Relaxed structures: PtSSe on MoSeS

In the stack, the two sheets are strained by up to about 3% to share a cell.

The stack (Mo9Pt7S16Se16), relaxed in r2SCAN+rVV10:
48
Lattice="9.6309 0 0 -4.8155 8.3406 0 0 0 23.2022" pbc="T T F"
Se 0 1.853 6.99
Se 3.211 1.854 6.99
Se 6.421 1.854 6.99
Se -1.606 4.634 6.988
Se 1.605 4.633 6.988
Se 4.815 4.634 6.99
Se -3.211 7.415 6.988
Se 0 7.414 6.987
Se 3.211 7.414 6.989
Mo -0.001 0 8.696
Mo 3.212 0.001 8.692
Mo 6.422 0 8.693
Mo -1.606 2.781 8.694
Mo 1.605 2.778 8.694
Mo 4.816 2.781 8.695
Mo -3.212 5.562 8.692
Mo -0.001 5.559 8.69
Mo 3.209 5.559 8.694
S -0.002 1.855 10.23
S 3.215 1.854 10.229
S 6.419 1.854 10.229
S -1.61 4.638 10.219
S 1.602 4.629 10.224
S 4.814 4.634 10.231
S -3.206 7.418 10.224
S 0.003 7.412 10.215
S 3.21 7.41 10.229
Se 7.877 0.57 13.641
Se 1.687 1.759 13.642
Se 5.124 2.951 13.641
Se -1.062 4.138 13.648
Se 2.377 5.336 13.645
Se 5.811 6.519 13.644
Se -0.381 7.719 13.65
Pt 0.31 0.17 14.974
Pt 3.749 1.363 14.978
Pt 7.189 2.553 14.976
Pt 0.999 3.745 14.977
Pt 4.438 4.935 14.978
Pt -1.754 6.127 14.978
Pt 1.687 7.32 14.977
S 5.814 0.965 16.184
S -0.378 2.155 16.185
S 3.062 3.347 16.186
S 6.502 4.538 16.186
S 0.311 5.731 16.186
S 3.75 6.922 16.186
S -2.442 8.114 16.184
